Relaxed surfaces of GdZnAg12Cd11Ga11Te36 (Cm)

Miller indices refer to the conventional cell with roughly a = 12.9 Å, b = 26.6 Å, c = 14.8 Å, beta = 115.8°. A slab's termination, or an adsorbate's site, needn't be the most stable one. Unless it was free, the lattice is the bulk crystal's, which may come from another functional.

A (010) slab (12 Ag, 11 Cd, 11 Ga, 1 Gd, 36 Te and 1 Zn atoms, net moment 7 μB), relaxed in r2SCAN+rVV10 with the first 24 atoms held:
72
Lattice="12.9019 0 0 -6.4338 13.3671 0 0 0 26.5223" pbc="T T F"
Te 8.078 0.038 12.129
Ga 3 2.075 12.067
Ga 9.618 2.099 12.131
Te 1.684 4.324 12.135
Te 8.277 4.365 12.065
Ag -3.176 6.794 12.117
Te 7.89 8.836 12.133
Cd -3.225 11.012 12.133
Te -4.85 13.312 12.118
Ag 3.22 6.642 12.176
Te 1.471 8.811 12.157
Cd 3.223 11.074 12.187
Ag 6.487 0.027 14.363
Te 4.483 1.975 14.363
Te 11.15 2.147 14.363
Gd 6.389 4.296 14.363
Cd -0.031 4.415 14.363
Te -1.594 6.728 14.363
Te 4.887 6.771 14.363
Ga -0.102 8.837 14.363
Zn 6.367 8.912 14.363
Te -1.492 11.05 14.363
Te 4.938 11.069 14.363
Ag -6.428 13.365 14.363
Te 1.716 0.021 7.283
Te 8.155 0.035 7.273
Te 1.602 4.213 7.46
Te 8.043 4.204 7.494
Te 1.318 8.814 7.715
Te 7.744 8.838 7.687
Ga 2.736 2.105 8.304
Ga 9.182 2.094 8.338
Cd 2.794 11.051 8.331
Ag 2.7 6.545 8.376
Ag 9.116 6.574 8.357
Cd -3.643 11.038 8.351
Ag -6.127 13.288 9.66
Ag 0.359 13.346 9.676
Cd 0.069 4.427 9.804
Cd 6.477 4.433 9.804
Te -1.55 6.69 9.898
Ga -0.056 8.815 9.908
Ga 6.411 8.825 9.909
Te 11.219 2.048 9.993
Te 4.727 2.059 10.015
Te 4.891 6.703 9.965
Te -1.389 11.105 9.962
Te 5.014 11.083 9.966
Te 1.553 8.763 16.47
Te 7.997 8.797 16.497
Te 8.113 0.045 16.585
Ga 9.632 2.142 16.615
Te 1.772 4.425 16.55
Te 8.319 4.486 16.633
Cd 3.333 11.144 16.646
Te -4.834 13.325 16.623
Ga 3.021 2.105 16.68
Cd -3.141 11.093 16.697
Ag 3.571 6.618 16.803
Ag -2.846 6.801 16.844
Ag -0.537 13.284 18.136
Cd -0.456 4.436 18.192
Cd 5.956 4.476 18.173
Ga -0.436 8.837 18.168
Ga 6.027 8.869 18.172
Ag 5.867 13.235 18.197
Te 4.53 2.192 18.776
Te 10.987 2.183 18.81
Te -1.577 10.933 19.033
Te 4.77 10.898 19.054
Te 4.927 6.814 19.217
Te -1.48 6.788 19.251

A (010) slab (12 Ag, 11 Cd, 11 Ga, 1 Gd, 36 Te and 1 Zn atoms, net moment 7 μB), relaxed in r2SCAN+rVV10 with the first 24 atoms held:
72
Lattice="12.9019 0 0 -6.4338 13.3671 0 0 0 26.5683" pbc="T T F"
Ag 6.453 0.016 12.128
Te 4.658 2.132 12.14
Te 11.158 2.11 12.129
Cd -0.025 4.385 12.122
Cd 6.403 4.395 12.128
Te -1.565 6.71 12.118
Te 4.912 10.992 12.143
Ag 6.441 13.297 12.111
Te 4.86 6.712 12.174
Ga -0.083 8.823 12.152
Ga 6.369 8.819 12.164
Te -1.472 11.034 12.153
Te 8.078 0.038 14.345
Ga 3 2.075 14.283
Ga 9.618 2.099 14.347
Te 8.277 4.365 14.281
Ag -3.176 6.794 14.333
Te 7.89 8.836 14.349
Cd -3.225 11.012 14.35
Te -4.85 13.312 14.335
Te 1.684 4.324 14.351
Ag 3.22 6.642 14.392
Te 1.471 8.811 14.373
Cd 3.223 11.074 14.403
Te -1.52 6.735 7.286
Te 4.927 6.736 7.307
Te -1.62 10.897 7.485
Te 4.829 10.905 7.462
Te 4.537 2.15 7.722
Te 10.979 2.158 7.73
Cd -0.444 4.397 8.345
Ga -0.478 8.797 8.338
Ga 5.977 8.812 8.327
Cd 6.006 4.392 8.354
Ag -0.536 13.24 8.382
Ag 5.904 13.243 8.385
Ag -2.9 6.675 9.688
Ag 3.578 6.658 9.722
Cd -3.126 11.101 9.848
Cd 3.309 11.098 9.814
Te 8.12 0 9.932
Ga 3.128 2.131 9.89
Ga 9.588 2.137 9.909
Te -4.768 13.356 9.926
Te 1.809 4.423 9.956
Te 8.255 4.426 9.975
Te 1.534 8.75 10.015
Te 7.974 8.762 10.014
Te 4.567 1.86 16.479
Te 11.239 2.049 16.465
Te 5.043 11.153 16.543
Te -1.576 6.693 16.569
Te 4.947 6.758 16.562
Ga -0.072 8.81 16.602
Te -1.403 11.096 16.55
Gd 6.435 4.29 16.67
Cd 0.05 4.445 16.669
Zn 6.437 8.93 16.65
Ag -6.06 13.332 16.828
Ag 0.417 13.304 16.808
Ag 2.667 6.425 18
Ag 9.082 6.588 18.107
Cd 2.834 11.003 18.15
Ga 2.559 1.977 18.187
Ga 9.248 1.996 18.155
Cd -3.618 10.931 18.218
Te 1.365 8.745 18.746
Te 7.742 8.8 18.885
Te 1.546 4.149 19.02
Te 8.208 4.152 19.064
Te 1.723 13.352 19.234
Te -4.784 13.266 19.275

A (001) slab (12 Ag, 11 Cd, 11 Ga, 1 Gd, 36 Te and 1 Zn atoms, net moment 7 μB), relaxed in r2SCAN+rVV10 with the first 24 atoms held:
72
Lattice="12.9019 0 0 6.451 13.296 0 0 0 26.5246" pbc="T T F"
Te 4.857 0 12.036
Te 11.338 0 11.993
Ag 3.275 2.247 11.97
Ag 9.726 11.049 11.97
Ag 9.67 2.188 12.122
Te 11.311 4.406 12.052
Te 4.886 4.462 12.054
Ag 9.693 6.627 12.081
Ag 3.242 6.669 12.081
Te 11.337 8.834 12.054
Te 4.86 8.89 12.052
Ag 16.121 11.108 12.122
Cd 6.42 0 14.349
Te 8.135 2.229 14.44
Te 1.826 2.298 14.399
Cd 6.426 4.458 14.379
Cd 12.854 4.452 14.37
Te 14.623 6.633 14.423
Te 8.173 6.663 14.423
Cd 6.403 8.844 14.37
Cd 12.877 8.838 14.379
Te 8.277 10.998 14.399
Te 14.586 11.067 14.44
Gd 12.84 0 14.469
Te 11.423 0 7.456
Te 5.064 4.429 7.643
Te 11.466 4.435 7.646
Te 5.016 8.861 7.646
Te 11.515 8.867 7.643
Te 5.03 0 7.65
Cd 10.047 2.168 8.403
Cd 16.498 11.128 8.403
Cd 3.63 2.233 8.54
Cd 3.639 6.634 8.527
Cd 10.09 6.662 8.527
Cd 10.081 11.063 8.54
Zn 12.673 0 9.758
Ga 6.336 0 9.927
Ga 6.349 4.444 9.936
Ga 12.78 4.377 9.93
Ga 6.329 8.919 9.93
Ga 12.8 8.852 9.936
Te 1.336 2.168 9.991
Te 7.849 2.217 10.04
Te 14.271 6.612 10.039
Te 7.82 6.684 10.039
Te 7.787 11.128 9.991
Te 14.299 11.079 10.04
Te 4.696 0 16.592
Te 11.069 4.439 16.579
Te 4.681 4.452 16.6
Te 11.132 8.844 16.6
Te 4.618 8.857 16.579
Te 10.88 0 16.71
Ga 3.144 2.226 16.725
Ga 15.953 6.626 16.717
Ga 9.502 6.67 16.717
Ga 9.595 11.07 16.725
Ga 9.384 2.305 16.77
Ga 15.835 10.991 16.77
Ag 0.396 0 17.964
Ag 13.334 4.428 18.089
Ag 6.883 8.868 18.089
Ag 6.913 0 18.199
Ag 6.885 4.513 18.188
Ag 13.335 8.783 18.188
Te 1.764 2.183 18.837
Te 8.215 11.113 18.837
Te 14.735 6.592 18.929
Te 8.284 6.704 18.929
Te 8.18 2.267 18.983
Te 14.631 11.029 18.983

A (11-1) slab (12 Ag, 11 Cd, 11 Ga, 1 Gd, 36 Te and 1 Zn atoms, net moment 7 μB), relaxed in r2SCAN+rVV10 with the first 27 atoms held:
72
Lattice="14.8498 0 0 -2.8098 14.5087 0 0 0 25.9364" pbc="T T F"
Te 6.286 5.081 11.138
Te 2.17 0.314 11.22
Te 10.224 9.995 11.346
Ga 14.485 0.5 11.517
Cd 3.512 5.308 11.718
Ag 7.468 10.182 11.67
Te 13.711 3.051 12.004
Te 6.626 12.765 12.119
Te 2.816 7.972 12.231
Cd 10.915 3.296 12.536
Zn 4.055 12.925 12.485
Ag 0.075 8.092 12.585
Te 6.269 1.022 12.879
Te -0.64 10.707 13.018
Te 10.193 5.942 13.144
Ag 7.422 6.114 13.45
Ga 11.675 10.799 13.356
Cd 3.532 1.286 13.485
Te 11.12 13.455 13.7
Te 6.691 8.728 13.884
Te 2.748 3.927 14.043
Ag -0.016 4.078 14.325
Ga 4.137 8.895 14.291
Gd 8.2 13.738 14.346
Te 3.459 11.443 14.665
Te -0.714 6.687 14.81
Te 10.125 2.003 14.956
Te 2.047 8.387 7.526
Te 13.133 3.595 7.711
Te -1.095 11.053 8.207
Te 9.496 6.723 8.373
Te 5.751 2.032 8.494
Ga -0.088 8.764 8.748
Ag 10.822 4.408 8.778
Te 2.181 4.699 9.338
Te 6.314 9.24 9.307
Cd 2.699 14.029 9.262
Te 10.47 14.292 9.357
Ga -0.364 4.384 9.637
Ga 7.285 6.929 9.577
Cd 11.551 11.772 9.646
Ag 3.251 2.255 9.67
Cd 3.556 9.094 9.707
Te 9.586 2.4 10.252
Te -1.124 6.992 10.368
Te 2.654 11.761 10.591
Ag -0.18 12.108 10.621
Ag 8.06 14.475 10.575
Ga 7.048 2.5 10.736
Cd 10.957 7.322 10.683
Ga 11.604 6.999 15.07
Te 6.334 4.28 15.247
Cd 0.698 11.565 15.391
Ag 0.273 0.627 15.532
Ag 7.146 1.5 15.475
Te 10.755 9.497 15.552
Cd 7.862 10.299 15.717
Te 0.106 14.343 15.837
Ga 12.035 3.249 16.243
Ga 3.933 4.915 16.153
Cd 8.624 5.037 16.301
Ag 4.942 13.035 16.343
Te 3.611 7.517 16.553
Cd 0.846 8.14 16.56
Te -0.47 2.803 16.906
Ag -1.94 10.122 16.939
Te 7.62 12.614 17.035
Ga 4.504 1.305 17.289
Te 11.075 5.536 17.292
Te 6.797 0.514 17.99
Te 0.432 10.441 17.97
Te 3.378 3.439 18.203
